Relaxed crystal structures

LaScGe2O7 (C2), relaxed in r2SCAN:
{"group": "C2", "cell": {"a": 7.082, "b": 8.912, "c": 4.857, "beta": 100.08}, "sites": [["La", "2a", 0, 0, 0], ["Sc", "2a", 0, 0.5963, 0], ["Ge", "4c", 0.2228, 0.2788, 0.4229], ["O", "2b", 0, 0.2075, 0.5], ["O", "4c", 0.115, 0.7853, 0.2654], ["O", "4c", 0.1969, 0.4443, 0.228], ["O", "4c", 0.2242, 0.6298, 0.7859]]}

CaZrGe2O7 (C2), relaxed in r2SCAN:
{"group": "C2", "cell": {"a": 7.001, "b": 8.818, "c": 4.885, "beta": 101.56}, "sites": [["Ca", "2a", 0, 0, 0], ["Zr", "2a", 0, 0.6059, 0], ["Ge", "4c", 0.22, 0.283, 0.4196], ["O", "2b", 0, 0.2141, 0.5], ["O", "4c", 0.1106, 0.7922, 0.2686], ["O", "4c", 0.1903, 0.452, 0.2293], ["O", "4c", 0.2313, 0.6352, 0.7955]]}

SrZrGe2O7 (C2), relaxed in r2SCAN:
{"group": "C2", "cell": {"a": 7.211, "b": 8.89, "c": 4.859, "beta": 100.12}, "sites": [["Sr", "2a", 0, 0, 0], ["Zr", "2a", 0, 0.5953, 0], ["Ge", "4c", 0.2165, 0.2725, 0.4274], ["O", "2b", 0, 0.1961, 0.5], ["O", "4c", 0.1226, 0.7788, 0.2642], ["O", "4c", 0.1775, 0.4395, 0.2354], ["O", "4c", 0.2182, 0.6302, 0.7849]]}

Ge5Te6 (R-3m), relaxed in r2SCAN:
{"group": "R-3m", "cell": {"a": 4.09, "c": 63.332}, "sites": [["Ge", "3a", 0, 0, 0], ["Ge", "6c", 0, 0, 0.2759], ["Ge", "6c", 0, 0, 0.4504], ["Te", "6c", 0, 0, 0.0821], ["Te", "6c", 0, 0, 0.1931], ["Te", "6c", 0, 0, 0.3603]]}

Ge5Te6 (C2/m), relaxed in r2SCAN:
{"group": "C2/m", "cell": {"a": 7.334, "b": 12.498, "c": 7.753, "beta": 106.32}, "sites": [["Ge", "4g", 0, 0.3384, 0], ["Ge", "4i", 0.0575, 0, 0.162], ["Ge", "2d", 0, 0.5, 0.5], ["Te", "4i", 0.7251, 0, 0.2343], ["Te", "8j", 0.2622, 0.1679, 0.2686]]}

Ge5Te6 (C2/c), relaxed in r2SCAN:
{"group": "C2/c", "cell": {"a": 15.435, "b": 12.745, "c": 7.263, "beta": 100.75}, "sites": [["Ge", "4e", 0, 0.2297, 0.25], ["Ge", "8f", 0.1703, 0.2575, 0.9745], ["Ge", "8f", 0.2413, 0.413, 0.492], ["Te", "8f", 0.106, 0.0918, 0.1057], ["Te", "8f", 0.1253, 0.4267, 0.1324], ["Te", "8f", 0.1329, 0.2598, 0.6057]]}

LaScGe2O7 (P21/c), relaxed in r2SCAN:
{"group": "P2_1/c", "cell": {"a": 7.879, "b": 7.8, "c": 10.454, "beta": 110.59}, "sites": [["La", "4e", 0.2925, 0.4741, 0.3024], ["Sc", "4e", 0.2568, 0.0145, 0.2439], ["Ge", "4e", 0.0797, 0.2535, 0.461], ["Ge", "4e", 0.6771, 0.2038, 0.4617], ["O", "4e", 0.8736, 0.1364, 0.4229], ["O", "4e", 0.2331, 0.1674, 0.3936], ["O", "4e", 0.0167, 0.445, 0.3673], ["O", "4e", 0.1889, 0.2552, 0.6363], ["O", "4e", 0.5317, 0.0737, 0.3362], ["O", "4e", 0.712, 0.2096, 0.6349], ["O", "4e", 0.6264, 0.4202, 0.4115]]}
